Relaxed point defects in GeSi2Te4SeS (I212121)

Each is one defect in a periodic cell, named by the atoms that it adds and removes. Nearby atoms may have rearranged, and its site needn't be the most stable one. Unless it was free, the lattice is the bulk crystal's, which may come from another functional.

Te in place of one Si atom (Ge8S8Se8Si15Te33, charge +1, atomic moments summing to 0.6 μB), relaxed in r2SCAN+rVV10:
72
Lattice="0 12.0084 0 11.8277 6.0042 0 2.9569 -3.0021 -15.1691" pbc="T T T"
S 4.444 0.339 -15.107
S 7.392 2.734 -15.123
S 10.363 6.253 -15.145
S 13.266 8.715 -15.136
Si 2.935 1.535 -14.064
Si 8.874 1.463 -14.137
Si 2.963 7.514 -14.128
Si 8.89 7.504 -14.131
Te 7.329 -0.104 -12.945
Te 10.427 2.972 -12.881
Te 4.477 3.103 -12.873
Te 7.32 6.037 -12.851
Te 13.228 5.988 -12.851
Te 4.518 8.992 -12.848
Te 10.445 8.98 -12.842
Te 13.228 12.058 -12.83
Ge 8.858 4.472 -11.471
Ge 2.981 -1.489 -11.435
Ge 2.937 4.566 -11.388
Ge 8.874 10.468 -11.436
Te 4.432 0.239 -10.169
Te 7.374 2.758 -10.212
Te 10.344 6.052 -10.056
Te 4.559 6.015 -9.952
Te 13.301 8.934 -10.015
Te 7.284 9.002 -9.98
Te 10.345 12.086 -10.044
Te 13.304 14.949 -10.033
Si 5.95 4.266 -8.794
Si 11.803 10.503 -8.759
Si 5.894 10.734 -8.796
Si 11.819 4.5 -8.748
Se 4.52 2.885 -7.609
Se 7.464 5.402 -7.568
Se 13.137 6.008 -7.58
Se 10.446 9.009 -7.616
Se 4.381 9.559 -7.601
Se 13.173 11.991 -7.621
Se 7.316 12.114 -7.603
Se 10.503 15.003 -7.573
Te 5.93 7.509 -6.669
Si 11.785 7.515 -6.46
Si 11.866 13.506 -6.456
Si 5.916 1.497 -6.43
Te 1.433 3.102 -5.203
Te 10.278 5.989 -5.159
Te 1.578 9.023 -5.182
Te 10.415 11.91 -5.179
Te 7.374 3.055 -5.08
Te 4.463 11.952 -5.073
Te 4.553 5.727 -4.862
Te 7.301 9.285 -4.866
Ge 2.935 1.563 -3.771
Ge 8.902 13.453 -3.763
Ge 2.944 7.422 -3.667
Ge 8.895 7.586 -3.66
Te 4.424 3.283 -2.501
Te 7.395 11.749 -2.497
Te 1.44 0.091 -2.272
Te 4.483 8.947 -2.256
Te 10.409 14.953 -2.302
Te 1.288 6.085 -2.216
Te 7.352 6.07 -2.246
Te 10.542 8.949 -2.226
Si 8.876 4.486 -1.054
Si 2.884 4.62 -0.985
Si 8.934 10.405 -0.999
Si 2.971 10.531 -1.05
S 4.491 11.726 -0.052
S 7.381 15.275 -0.055
S 10.361 5.696 -0.03
S 1.484 9.33 -0.022

Te in place of one Ge atom (Ge7S8Se8Si16Te33, charge +2), loosely relaxed in r2SCAN+rVV10:
72
Lattice="0 12.0084 0 11.8277 6.0042 0 2.9569 -3.0021 -15.1691" pbc="T T T"
S 10.358 6.289 -15.155
S 13.278 8.717 -15.162
Si 2.996 1.537 -14.188
Si 2.908 7.451 -14.216
Si 8.852 1.507 -14.142
Si 8.86 7.497 -14.128
Te 13.185 6.032 -12.99
Te 4.565 8.916 -13.013
Te 7.276 -0.001 -12.9
Te 4.529 2.995 -12.87
Te 10.436 2.998 -12.888
Te 13.204 12.01 -12.876
Te 7.306 6.025 -12.83
Te 10.398 8.988 -12.83
Ge 2.947 4.497 -11.488
Ge 8.91 4.52 -11.483
Ge 8.814 10.51 -11.477
Te 3.012 -1.487 -11.353
Te 7.454 2.912 -10.095
Te 10.496 6.005 -10.073
Te 7.176 9.072 -10.07
Te 10.298 12.092 -10.084
Te 4.44 6.026 -10.014
Te 13.283 8.972 -10.018
Te 13.309 14.673 -9.734
Te 4.437 0.504 -9.586
Si 5.976 4.46 -8.823
Si 11.768 10.541 -8.79
Si 11.769 4.406 -8.635
Si 5.974 10.68 -8.581
Se 4.688 2.71 -7.722
Se 13.078 12.215 -7.716
Se 7.283 5.942 -7.634
Se 13.116 5.957 -7.557
Se 10.449 9.049 -7.622
Se 4.625 9.086 -7.546
Se 10.341 15.023 -7.494
Se 7.46 11.987 -7.429
Si 5.949 7.493 -6.485
Si 11.79 7.52 -6.467
Si 11.733 13.579 -6.36
Si 6.058 1.398 -6.302
Te 4.432 5.917 -5.267
Te 1.493 3.08 -5.245
Te 7.383 3.095 -5.062
Te 10.366 5.957 -5.136
Te 7.39 9.036 -5.147
Te 1.455 9.103 -5.127
Te 4.476 11.904 -5.094
Te 10.394 11.921 -5.069
Ge 2.961 1.529 -3.755
Ge 2.962 7.478 -3.781
Ge 8.87 7.495 -3.702
Ge 8.872 13.49 -3.663
Te 1.401 6.006 -2.351
Te 4.532 8.967 -2.353
Te 1.399 0.02 -2.344
Te 4.526 3.017 -2.343
Te 7.285 6.012 -2.317
Te 10.436 9 -2.308
Te 7.286 12.001 -2.288
Te 10.428 15.008 -2.297
Si 2.973 4.525 -1.091
Si 8.83 4.491 -1.073
Si 2.961 10.487 -1.126
Si 8.863 10.497 -1.066
S 1.488 3.311 -0.05
S 10.332 5.701 -0.053
S 4.433 5.73 -0.022
S 1.494 9.283 -0.041
S 4.421 11.685 -0.036
S 7.371 15.296 -0.005

Te in place of one Ge atom (Ge7S8Se8Si16Te33, charge +1, atomic moments summing to 0.6 μB), relaxed in r2SCAN+rVV10:
72
Lattice="0 12.0084 0 11.8277 6.0042 0 2.9569 -3.0021 -15.1691" pbc="T T T"
Si 2.947 1.561 -14.184
Si 2.98 7.436 -14.205
Si 8.862 1.5 -14.135
Si 8.866 7.495 -14.143
Te 4.664 8.897 -13.052
Te 13.107 6.088 -13.009
Te 7.3 -0.002 -12.874
Te 10.422 2.999 -12.867
Te 7.303 5.999 -12.877
Te 10.413 9.005 -12.872
Te 13.25 12.026 -12.854
Te 4.495 2.986 -12.838
Ge 8.87 4.507 -11.46
Ge 8.856 10.511 -11.459
Te 2.986 -1.501 -11.403
Ge 2.95 4.505 -11.422
Te 7.389 2.934 -10.042
Te 10.395 6.045 -10.046
Te 4.447 6.071 -10.008
Te 13.29 8.938 -10.003
Te 7.32 8.992 -10.037
Te 10.355 12.077 -10.049
Te 4.538 0.286 -9.769
Te 13.175 14.77 -9.831
Si 5.949 4.516 -8.737
Si 11.786 10.494 -8.733
Si 11.742 4.466 -8.65
Si 5.988 10.576 -8.633
Se 4.626 2.988 -7.583
Se 7.298 6.009 -7.609
Se 13.123 5.971 -7.563
Se 4.613 9.049 -7.559
Se 10.44 9.001 -7.597
Se 13.116 12.017 -7.586
Se 7.365 12.033 -7.486
Se 10.389 14.986 -7.511
Si 5.941 7.498 -6.453
Si 5.965 1.507 -6.383
Si 11.796 7.511 -6.442
Si 11.784 13.507 -6.394
Te 1.462 3.085 -5.194
Te 4.463 5.91 -5.205
Te 1.464 9.074 -5.153
Te 7.386 3.102 -5.093
Te 10.369 5.933 -5.127
Te 7.384 9.065 -5.143
Te 4.457 11.945 -5.146
Te 10.358 11.922 -5.096
Ge 2.952 1.522 -3.756
Ge 2.974 7.48 -3.779
Ge 8.867 7.498 -3.718
Ge 8.866 13.511 -3.7
Te 4.537 8.98 -2.373
Te 4.511 3.002 -2.324
Te 1.416 6.004 -2.345
Te 7.305 6.024 -2.289
Te 10.426 9.005 -2.317
Te 1.41 12.007 -2.348
Te 7.287 12.018 -2.317
Te 10.425 15.013 -2.309
Si 2.961 4.508 -1.069
Si 8.858 4.498 -1.056
Si 2.967 10.47 -1.129
Si 8.863 10.524 -1.089
S 1.499 9.236 -0.092
S 4.434 11.679 -0.055
S 10.331 11.764 -0.055
S 1.46 3.322 -0.019
S 4.431 5.714 -0.009
S 10.37 5.683 -0.021
S 7.404 9.306 -0.018
S 7.387 15.298 -0.001

Si in place of one S atom (Ge8S7Se8Si17Te32, charge -2), loosely relaxed in r2SCAN+rVV10:
72
Lattice="0 12.0084 0 11.8277 6.0042 0 2.9569 -3.0021 -15.1691" pbc="T T T"
Si 4.66 0.056 -15.166
S 7.412 8.665 -15.156
S 13.26 2.687 -15.139
S 10.363 6.283 -15.149
S 13.317 8.699 -15.096
S 10.216 12.335 -15.132
Si 8.554 1.526 -14.241
Si 3.022 1.443 -14.098
Si 2.926 7.487 -14.105
Si 8.912 7.498 -14.062
Te 6.709 -0.068 -13.458
Te 7.305 5.953 -12.89
Te 10.217 2.764 -12.77
Te 4.494 3.041 -12.835
Te 4.495 8.926 -12.785
Te 13.194 11.996 -12.85
Te 13.215 6.049 -12.747
Te 10.394 8.968 -12.734
Ge 8.763 10.814 -11.611
Ge 2.933 -1.516 -11.417
Ge 2.972 4.541 -11.409
Ge 8.828 4.481 -11.421
Te 7.468 9.025 -10.069
Te 4.429 0.039 -9.987
Te 7.347 2.931 -9.981
Te 10.334 6.045 -10.005
Te 4.453 6.126 -9.967
Te 13.355 8.964 -9.957
Te 13.252 14.909 -10.033
Te 10.474 12.057 -9.924
Si 5.964 10.479 -8.77
Si 5.886 4.516 -8.704
Si 11.809 4.474 -8.727
Si 11.886 10.524 -8.653
Se 7.285 5.988 -7.586
Se 13.177 5.979 -7.618
Se 4.617 9.02 -7.568
Se 10.518 8.981 -7.567
Se 7.279 12.015 -7.612
Se 10.483 15.005 -7.55
Se 4.568 3.008 -7.536
Se 13.24 11.98 -7.433
Si 5.944 1.492 -6.454
Si 5.978 7.532 -6.454
Si 11.841 7.465 -6.447
Si 11.851 13.512 -6.417
Te 7.428 3.058 -5.173
Te 1.456 9.13 -5.166
Te 4.493 11.913 -5.177
Te 1.468 3.008 -5.133
Te 10.4 5.902 -5.125
Te 4.524 5.994 -5.138
Te 7.464 9.074 -5.143
Te 10.38 11.954 -5.112
Ge 2.956 7.55 -3.774
Ge 3.021 1.475 -3.737
Ge 8.966 7.509 -3.695
Ge 8.855 13.494 -3.697
Te 4.601 3.086 -2.533
Te 1.416 6.028 -2.396
Te 4.525 9.038 -2.361
Te 7.332 6.072 -2.302
Te 1.441 11.974 -2.344
Te 7.328 11.985 -2.262
Te 10.502 9.019 -2.24
Te 10.362 15.012 -2.249
Si 3.026 4.55 -1.163
Si 8.775 4.498 -0.987
Si 2.972 10.488 -1.043
Si 8.911 10.506 -0.976
S 4.535 5.893 -0.325
S 1.464 9.304 -0.007

Si in place of one S atom (Ge8S7Se8Si17Te32, charge -1, atomic moments summing to 0.5 μB), loosely relaxed in r2SCAN+rVV10:
72
Lattice="0 12.0084 0 11.8277 6.0042 0 2.9569 -3.0021 -15.1691" pbc="T T T"
S 10.287 12.329 -15.156
S 13.283 2.703 -15.143
S 10.359 6.281 -15.143
S 13.298 8.686 -15.111
Si 4.757 0.049 -15.03
Si 8.675 1.513 -14.224
Si 2.979 1.408 -14.115
Si 2.931 7.488 -14.107
Si 8.888 7.485 -14.082
Te 6.933 -0.133 -13.333
Te 4.48 2.995 -12.863
Te 7.301 5.949 -12.89
Te 13.205 11.987 -12.856
Te 10.282 2.797 -12.765
Te 13.191 6.014 -12.76
Te 4.495 8.93 -12.782
Te 10.366 9.012 -12.782
Ge 8.757 10.69 -11.516
Ge 2.929 -1.518 -11.415
Ge 2.968 4.511 -11.424
Ge 8.829 4.471 -11.426
Te 4.454 0.046 -10.022
Te 7.352 2.916 -9.993
Te 10.325 6.045 -10.021
Te 4.45 6.088 -9.988
Te 13.319 8.949 -9.984
Te 7.428 8.979 -10.028
Te 10.417 12.074 -9.969
Te 13.27 14.917 -10.006
Si 5.891 4.496 -8.706
Si 11.807 4.489 -8.733
Si 5.932 10.488 -8.74
Si 11.839 10.504 -8.69
Se 7.276 5.982 -7.584
Se 13.177 5.992 -7.626
Se 4.593 9.017 -7.56
Se 10.494 8.979 -7.568
Se 7.265 12.002 -7.588
Se 10.463 15.019 -7.574
Se 4.558 2.998 -7.547
Se 13.184 11.996 -7.513
Si 5.957 7.519 -6.452
Si 5.924 1.49 -6.447
Si 11.849 7.482 -6.45
Si 11.822 13.528 -6.436
Te 7.429 3.051 -5.19
Te 4.482 5.977 -5.162
Te 1.446 9.124 -5.169
Te 4.463 11.922 -5.16
Te 1.468 3.047 -5.148
Te 10.424 5.911 -5.121
Te 7.447 9.059 -5.143
Te 10.386 11.952 -5.121
Ge 2.933 7.533 -3.779
Ge 3.027 1.528 -3.736
Ge 8.964 7.506 -3.711
Ge 8.864 13.499 -3.707
Te 4.632 3.127 -2.541
Te 4.477 9.065 -2.376
Te 1.422 6.023 -2.344
Te 7.348 6.082 -2.302
Te 10.48 9.064 -2.288
Te 7.315 12.014 -2.269
Te 10.394 15.025 -2.285
Te 1.445 0.134 -2.222
Si 3.054 4.55 -1.149
Si 8.822 4.512 -1.017
Si 2.941 10.512 -1.041
Si 8.878 10.512 -0.998
S 4.552 5.857 -0.241
S 1.459 9.305 -0.012
S 4.453 11.666 0.001

Si in place of one Se atom (Ge8S8Se7Si17Te32, charge -2), relaxed in r2SCAN+rVV10:
72
Lattice="0 12.0084 0 11.8277 6.0042 0 2.9569 -3.0021 -15.1691" pbc="T T T"
S 4.434 0.36 -15.074
S 7.366 2.79 -15.05
S 10.375 12.355 -15.118
Si 2.935 1.553 -14.072
Si 8.871 1.556 -14.099
Si 2.953 7.533 -14.142
Si 8.865 7.505 -14.14
Te 7.288 6.027 -12.881
Te 10.467 8.988 -12.908
Te 7.353 0.013 -12.848
Te 10.419 3.04 -12.801
Te 4.474 3.111 -12.842
Te 13.209 6.033 -12.834
Te 4.487 9.003 -12.83
Te 13.221 12.065 -12.835
Ge 8.911 10.472 -11.485
Ge 2.95 -1.462 -11.424
Ge 2.945 4.591 -11.369
Ge 8.831 4.56 -11.425
Te 4.525 0.104 -10.152
Te 7.402 8.913 -10.109
Te 10.449 12.039 -10.1
Te 7.37 2.98 -10
Te 10.304 6.12 -9.983
Te 13.338 8.954 -9.975
Te 13.235 14.985 -10.038
Te 4.466 6.092 -9.882
Si 5.976 10.507 -8.79
Si 11.772 4.527 -8.722
Si 11.834 10.497 -8.693
Si 5.909 4.47 -8.597
Se 7.481 12.058 -7.916
Se 13.129 6.036 -7.624
Se 10.467 9.026 -7.565
Si 4.457 9.252 -7.564
Se 13.167 12.03 -7.579
Se 10.451 15.009 -7.566
Se 4.623 2.847 -7.527
Se 7.211 5.995 -7.458
Si 5.972 1.122 -6.591
Si 5.832 7.642 -6.446
Si 11.848 7.552 -6.399
Si 11.815 13.514 -6.429
Te 4.423 11.259 -5.803
Te 10.389 5.924 -5.163
Te 7.146 2.812 -5.111
Te 1.467 3.042 -5.064
Te 4.477 5.969 -5.098
Te 1.404 9.074 -5.087
Te 7.413 9.069 -5.087
Te 10.377 11.919 -5.137
Ge 3.297 1.392 -3.932
Ge 2.934 7.487 -3.699
Ge 8.911 7.488 -3.732
Ge 8.872 13.483 -3.723
Te 1.515 0.134 -2.356
Te 7.314 5.954 -2.384
Te 4.49 9.003 -2.297
Te 10.453 8.976 -2.266
Te 7.318 12.013 -2.288
Te 10.419 15.025 -2.33
Te 4.481 3.123 -2.24
Te 1.372 6.062 -2.223
Si 8.869 4.521 -1.057
Si 8.857 10.465 -1.053
Si 2.929 10.564 -1.1
Si 2.962 4.563 -0.977
S 10.35 5.734 -0.026
S 1.48 9.347 -0.012
S 7.374 9.27 -0.003
S 4.451 11.719 -0.017
S 10.315 11.707 -0.003

Si in place of one Se atom (Ge8S8Se7Si17Te32, charge -1, atomic moments summing to 0.5 μB), relaxed in r2SCAN+rVV10:
72
Lattice="0 12.0084 0 11.8277 6.0042 0 2.9569 -3.0021 -15.1691" pbc="T T T"
S 4.428 6.323 -15.159
S 10.382 12.348 -15.151
S 4.429 0.338 -15.094
S 7.379 2.767 -15.063
Si 2.926 1.525 -14.089
Si 8.898 1.539 -14.106
Si 2.948 7.531 -14.133
Si 8.871 7.498 -14.143
Te 7.365 0.001 -12.872
Te 4.455 3.095 -12.863
Te 7.301 6.021 -12.876
Te 10.472 8.978 -12.904
Te 10.444 3.037 -12.81
Te 13.204 6 -12.842
Te 4.51 9.005 -12.85
Te 13.201 12.079 -12.834
Ge 8.918 10.47 -11.489
Ge 2.995 -1.447 -11.44
Ge 8.85 4.542 -11.439
Ge 2.915 4.573 -11.402
Te 4.571 0.157 -10.208
Te 7.415 8.913 -10.088
Te 10.424 12.043 -10.078
Te 7.405 2.959 -10.006
Te 4.48 6.063 -9.956
Te 10.374 6.064 -10.008
Te 13.318 8.948 -9.986
Te 13.474 14.995 -9.861
Si 5.982 10.55 -8.856
Si 5.911 4.456 -8.654
Si 11.814 4.496 -8.7
Si 11.821 10.491 -8.697
Se 7.422 12.057 -7.827
Se 4.588 2.895 -7.56
Se 13.125 6.05 -7.617
Se 13.174 12.005 -7.575
Se 10.472 14.99 -7.576
Se 7.192 6.011 -7.524
Se 10.461 9.03 -7.548
Si 4.554 9.387 -7.418
Si 5.917 1.215 -6.57
Si 11.833 7.545 -6.398
Si 5.779 7.56 -6.448
Si 11.827 13.497 -6.432
Te 4.334 11.432 -5.659
Te 10.356 5.925 -5.179
Te 7.165 2.858 -5.116
Te 1.494 3.019 -5.073
Te 4.438 5.915 -5.09
Te 1.444 9.061 -5.114
Te 7.337 9.06 -5.136
Te 10.377 11.926 -5.132
Ge 3.225 1.39 -3.828
Ge 8.866 7.494 -3.766
Ge 2.937 7.474 -3.684
Ge 8.866 13.49 -3.724
Te 7.305 5.976 -2.368
Te 1.467 0.117 -2.306
Te 4.487 9.01 -2.3
Te 10.417 9.005 -2.339
Te 7.298 12.023 -2.302
Te 10.423 15.024 -2.34
Te 4.496 3.105 -2.238
Te 1.368 6.06 -2.214
Si 8.879 4.528 -1.07
Si 2.918 10.542 -1.074
Si 8.84 10.473 -1.069
Si 2.957 4.552 -0.977
S 10.356 5.737 -0.031
S 7.376 9.266 -0.015
S 4.446 11.708 -0.018
S 10.309 11.692 -0.01

Si in place of one Te atom (Ge8S8Se8Si17Te31, charge -2), loosely relaxed in r2SCAN+rVV10:
72
Lattice="0 12.0084 0 11.8277 6.0042 0 2.9569 -3.0021 -15.1691" pbc="T T T"
S 13.347 2.646 -15.146
S 4.473 6.295 -15.091
S 7.388 8.72 -15.14
S 10.402 12.279 -15.15
Si 8.918 1.478 -14.111
Si 8.864 7.518 -14.085
Si 2.893 1.515 -14.05
Si 2.981 7.485 -14.025
Te 13.045 5.855 -13.172
Te 7.368 -0.032 -12.884
Te 7.315 5.972 -12.857
Te 10.449 2.998 -12.825
Te 10.42 8.979 -12.783
Te 4.483 9.073 -12.791
Te 13.315 11.916 -12.8
Si 4.455 2.636 -12.702
Ge 2.926 -1.176 -11.597
Ge 3.076 4.24 -11.527
Ge 8.871 4.494 -11.409
Ge 8.818 10.457 -11.361
Te 4.435 0.795 -10.793
Te 4.423 5.953 -10.068
Te 7.421 2.892 -9.979
Te 10.353 6.101 -10.005
Te 13.236 8.939 -9.989
Te 10.324 12.104 -10.021
Te 13.503 15.175 -10.01
Te 7.305 8.995 -9.898
Si 5.522 10.602 -8.85
Si 11.811 10.54 -8.755
Si 5.902 4.468 -8.729
Si 11.874 4.565 -8.736
Se 4.553 2.998 -7.556
Se 7.27 5.911 -7.555
Se 13.203 6.055 -7.566
Se 7.129 11.936 -7.623
Se 13.201 12.037 -7.64
Se 10.551 15.039 -7.613
Se 4.551 8.809 -7.521
Se 10.477 9.051 -7.546
Si 5.921 1.475 -6.478
Si 11.872 13.513 -6.473
Si 5.9 7.393 -6.411
Si 11.849 7.559 -6.439
Te 7.374 3.057 -5.16
Te 7.354 9.016 -5.161
Te 10.38 11.951 -5.198
Te 1.482 3.086 -5.098
Te 10.416 5.963 -5.138
Te 1.487 9.05 -5.129
Te 4.454 11.936 -5.148
Te 4.498 5.839 -5.008
Ge 8.897 13.519 -3.766
Ge 2.964 1.472 -3.704
Ge 2.987 7.478 -3.705
Ge 8.879 7.51 -3.729
Te 7.318 12.037 -2.363
Te 4.501 2.957 -2.252
Te 7.365 5.982 -2.287
Te 4.521 9.02 -2.299
Te 10.422 9.029 -2.327
Te 1.393 11.992 -2.281
Te 10.467 14.993 -2.334
Te 1.424 6.03 -2.243
Si 8.872 10.562 -1.076
Si 2.94 4.468 -0.985
Si 8.92 4.462 -1.034
Si 2.961 10.504 -1.007
S 7.357 9.361 -0.059
S 1.421 3.294 -0.008
S 4.474 5.671 0
S 10.342 11.753 -0.041

Si in place of one Te atom (Ge8S8Se8Si17Te31, charge -1, atomic moments summing to 0.4 μB), loosely relaxed in r2SCAN+rVV10:
72
Lattice="0 12.0084 0 11.8277 6.0042 0 2.9569 -3.0021 -15.1691" pbc="T T T"
S 13.306 2.697 -15.166
S 7.396 8.692 -15.155
S 10.334 12.321 -15.163
S 7.372 2.719 -15.147
S 4.438 6.286 -15.149
S 13.295 8.715 -15.137
Si 8.857 1.519 -14.106
Si 2.939 7.48 -14.098
Si 8.866 7.481 -14.1
Si 3.034 1.61 -14.011
Te 13.241 5.991 -12.904
Te 4.498 8.995 -12.856
Te 7.301 0.036 -12.821
Te 10.43 3.003 -12.843
Te 7.299 5.979 -12.844
Te 10.422 8.984 -12.839
Te 13.282 11.967 -12.814
Si 4.585 2.704 -12.634
Ge 3.12 4.304 -11.616
Ge 2.944 -1.474 -11.464
Ge 8.866 4.491 -11.421
Ge 8.866 10.511 -11.446
Te 4.471 0.116 -10.107
Te 4.389 6.002 -10.058
Te 13.275 8.958 -10.093
Te 7.405 2.922 -9.985
Te 10.353 6.082 -10.02
Te 7.339 8.951 -10.049
Te 10.345 12.083 -10.025
Te 13.303 14.957 -10.032
Si 5.897 4.514 -8.765
Si 5.877 10.535 -8.76
Si 11.848 10.506 -8.777
Si 11.831 4.511 -8.745
Se 4.558 3.009 -7.604
Se 7.241 5.997 -7.597
Se 13.179 6.006 -7.6
Se 4.564 9.017 -7.614
Se 10.494 9.027 -7.601
Se 7.231 12.019 -7.608
Se 13.178 12.018 -7.622
Se 10.489 15.016 -7.603
Si 5.898 1.515 -6.455
Si 5.907 7.514 -6.471
Si 11.835 7.518 -6.473
Si 11.833 13.508 -6.471
Te 7.386 3.076 -5.173
Te 4.453 5.949 -5.158
Te 10.375 5.959 -5.158
Te 1.45 9.079 -5.158
Te 7.365 9.074 -5.16
Te 10.371 11.946 -5.164
Te 1.464 3.067 -5.147
Te 4.459 11.946 -5.138
Ge 2.963 1.506 -3.714
Ge 2.946 7.511 -3.734
Ge 8.872 7.523 -3.732
Ge 8.869 13.51 -3.743
Te 4.506 3.026 -2.303
Te 1.404 6.026 -2.291
Te 7.317 6.019 -2.309
Te 4.508 9.014 -2.322
Te 10.425 9.009 -2.305
Te 1.406 12.012 -2.294
Te 7.316 12.01 -2.319
Te 10.417 15.016 -2.319
Si 2.933 4.501 -1.01
Si 8.866 4.505 -1.04
Si 2.953 10.496 -1.03
Si 8.884 10.529 -1.028
S 1.439 3.316 -0.019
S 7.397 9.304 0

Ge in place of one S atom (Ge9S7Se8Si16Te32, charge -2), relaxed in r2SCAN+rVV10:
72
Lattice="0 12.0084 0 11.8277 6.0042 0 2.9569 -3.0021 -15.1691" pbc="T T T"
S 13.276 2.698 -15.153
S 10.339 6.289 -15.166
S 7.401 8.677 -15.143
S 13.266 8.718 -15.091
S 10.244 12.338 -15.134
Si 8.591 1.52 -14.233
Si 2.957 1.441 -14.104
Si 2.928 7.493 -14.105
Si 8.9 7.5 -14.06
Te 6.768 -0.045 -13.395
Te 7.3 5.939 -12.899
Te 10.231 2.764 -12.755
Te 4.469 3.014 -12.85
Te 4.489 8.939 -12.783
Te 13.193 12.011 -12.842
Te 13.169 6.056 -12.721
Te 10.393 8.944 -12.716
Ge 8.785 10.806 -11.601
Ge 2.915 -1.507 -11.42
Ge 2.971 4.539 -11.417
Ge 8.829 4.481 -11.422
Te 7.471 9.026 -10.072
Te 4.417 0.036 -9.988
Te 7.345 2.932 -9.988
Te 10.315 6.048 -9.988
Te 4.449 6.121 -9.971
Te 13.349 8.969 -9.962
Te 13.238 14.914 -10.037
Te 10.486 12.068 -9.91
Si 5.956 10.476 -8.776
Si 5.883 4.512 -8.707
Si 11.803 4.479 -8.724
Si 11.898 10.533 -8.644
Se 7.279 5.98 -7.579
Se 13.181 5.984 -7.627
Se 4.612 9.022 -7.566
Se 10.527 8.986 -7.565
Se 7.277 12.014 -7.628
Se 4.562 3.005 -7.542
Se 10.486 15.008 -7.54
Se 13.253 11.981 -7.417
Si 5.944 1.489 -6.468
Si 5.973 7.529 -6.454
Si 11.851 7.469 -6.449
Si 11.856 13.514 -6.412
Te 7.44 3.053 -5.2
Te 1.456 9.137 -5.164
Te 7.465 9.075 -5.154
Te 4.485 11.912 -5.197
Te 1.47 3.011 -5.123
Te 10.403 5.908 -5.13
Te 4.523 5.996 -5.128
Te 10.392 11.949 -5.11
Ge 2.948 7.552 -3.771
Ge 3.038 1.48 -3.742
Ge 8.969 7.518 -3.703
Ge 8.856 13.492 -3.709
Te 4.631 3.077 -2.534
Te 1.441 6.004 -2.385
Te 4.524 9.031 -2.351
Te 7.338 6.08 -2.307
Te 1.454 11.983 -2.348
Te 7.311 11.987 -2.287
Te 10.365 15.011 -2.259
Te 10.493 9.041 -2.243
Si 3.06 4.536 -1.155
Si 8.792 4.508 -0.998
Si 2.976 10.492 -1.039
Si 8.884 10.518 -0.985
S 4.565 5.88 -0.319
Ge 1.672 2.961 -0.011
S 1.464 9.308 -0.007

Ge in place of one S atom (Ge9S7Se8Si16Te32, charge -1, atomic moments summing to 0.5 μB), relaxed in r2SCAN+rVV10:
72
Lattice="0 12.0084 0 11.8277 6.0042 0 2.9569 -3.0021 -15.1691" pbc="T T T"
S 7.38 8.697 -15.161
S 13.25 8.69 -15.09
S 10.333 12.34 -15.145
Ge 4.738 -0.114 -15.023
Si 8.783 1.561 -14.195
Si 2.942 1.395 -14.119
Si 2.93 7.492 -14.111
Si 8.87 7.496 -14.109
Te 7.042 0.035 -13.144
Te 4.449 2.989 -12.88
Te 7.299 5.963 -12.891
Te 10.366 2.892 -12.767
Te 4.477 8.933 -12.771
Te 10.372 9.024 -12.834
Te 13.201 12.005 -12.848
Te 13.15 6.03 -12.727
Ge 8.756 10.606 -11.512
Ge 2.902 -1.513 -11.416
Ge 2.973 4.524 -11.431
Ge 8.84 4.491 -11.427
Te 4.44 0.039 -10.021
Te 7.337 2.937 -10.012
Te 4.438 6.105 -9.98
Te 10.301 6.063 -9.986
Te 7.378 8.944 -10.04
Te 13.31 8.963 -9.999
Te 10.368 12.071 -10.001
Te 13.272 14.923 -9.983
Si 5.886 4.513 -8.711
Si 11.797 4.495 -8.726
Si 5.914 10.483 -8.735
Si 11.816 10.511 -8.718
Se 4.561 2.997 -7.566
Se 7.262 5.989 -7.565
Se 13.173 5.993 -7.624
Se 10.486 8.989 -7.578
Se 7.269 11.996 -7.615
Se 13.164 12.002 -7.55
Se 10.456 15.014 -7.575
Se 4.577 9.016 -7.547
Si 5.932 1.489 -6.469
Si 11.852 7.497 -6.458
Si 5.936 7.515 -6.429
Si 11.816 13.519 -6.439
Te 7.445 3.046 -5.218
Te 1.446 9.101 -5.164
Te 4.461 11.929 -5.193
Te 1.472 3.06 -5.15
Te 10.414 5.925 -5.147
Te 4.464 5.967 -5.141
Te 7.426 9.065 -5.135
Te 10.401 11.935 -5.111
Ge 3.035 1.526 -3.747
Ge 2.907 7.505 -3.74
Ge 8.968 7.517 -3.721
Ge 8.868 13.493 -3.721
Te 4.663 3.078 -2.514
Te 4.48 9.046 -2.37
Te 1.435 0.06 -2.321
Te 1.459 5.961 -2.272
Te 7.357 6.077 -2.32
Te 10.483 9.061 -2.281
Te 7.309 12.015 -2.289
Te 10.406 15.013 -2.297
Si 3.124 4.504 -1.076
Si 2.94 10.516 -1.054
Si 8.85 4.519 -1.038
Si 8.868 10.515 -1.014
S 4.626 5.853 -0.23
S 10.348 5.716 -0.001
S 1.461 9.311 -0.014
S 7.373 9.291 -0.005
